Relaxed point defects in BiIn2Te3 (Immm)

Each is one defect in a periodic cell, named by the atoms that it adds and removes. Nearby atoms may have rearranged, and its site needn't be the most stable one. Unless it was free, the lattice is the bulk crystal's, which may come from another functional.

One interstitial S atom (Bi12In24STe36), relaxed in r2SCAN+rVV10 with the lattice free:
73
Lattice="0.0001 12.61 -0.0007 13.4246 18.9148 -0.0012 26.8493 56.7436 -13.5734" pbc="T T T"
Bi 26.824 63.035 -13.554
Te 31.329 66.187 -13.559
Te 31.329 72.492 -13.56
Bi 35.834 81.949 -13.555
Te 24.617 56.73 -11.596
Te 29.091 69.34 -11.382
Te 33.568 75.645 -11.382
In 24.617 53.598 -11.3
In 24.617 59.862 -11.3
In 29.077 59.898 -11.325
Te 24.617 63.035 -11.321
Te 29.091 63.035 -11.338
In 29.077 66.171 -11.325
In 33.581 66.203 -11.325
Te 33.568 69.34 -11.339
In 33.581 72.476 -11.325
In 22.029 44.121 -9.061
In 17.941 50.425 -9.057
In 27.205 56.731 -9.062
In 31.294 63.034 -9.058
Te 17.905 40.967 -9.042
Te 22.34 47.239 -9.024
Te 17.905 47.272 -9.043
In 22.393 50.426 -9.022
In 26.841 50.426 -9.022
Te 22.34 53.612 -9.025
Te 26.894 53.612 -9.025
Te 26.894 59.849 -9.025
S 24.617 56.73 -8.675
Bi 15.682 34.644 -6.779
Bi 20.127 40.949 -6.779
Bi 15.682 40.987 -6.779
Te 15.675 44.12 -6.788
Bi 20.127 47.292 -6.779
Te 20.135 50.425 -6.789
Te 24.617 50.425 -6.775
Te 15.671 37.815 -6.731
Te 20.138 44.12 -6.731
Bi 24.617 47.259 -6.713
Bi 24.617 53.591 -6.714
Te 24.617 44.12 -6.207
In 13.436 31.511 -4.572
In 22.373 50.425 -4.573
Te 8.929 22.053 -4.512
Te 8.929 28.358 -4.513
Te 13.456 28.358 -4.513
Te 13.456 34.663 -4.513
Te 17.905 34.663 -4.514
In 17.923 37.816 -4.533
Te 17.905 40.968 -4.514
In 17.886 44.12 -4.533
In 8.746 25.206 -4.396
In 13.639 37.816 -4.397
Te 6.685 18.901 -2.299
Te 11.192 25.206 -2.262
Te 11.192 31.511 -2.31
Te 15.7 31.51 -2.3
Te 6.691 12.596 -2.198
In 6.705 15.758 -2.215
In 6.705 22.043 -2.216
In 11.192 22.056 -2.237
Te 15.693 25.205 -2.199
In 11.192 28.356 -2.237
In 15.68 28.368 -2.216
In 15.68 34.653 -2.217
Bi 8.949 18.901 -0.091
Bi 13.436 31.511 -0.092
Te 0.015 3.143 -0.007
Te 0.015 9.439 -0.007
Bi 4.488 12.596 -0.005
Te 8.945 15.744 -0.007
Bi 4.472 18.901 -0.005
Te 8.945 22.058 -0.008
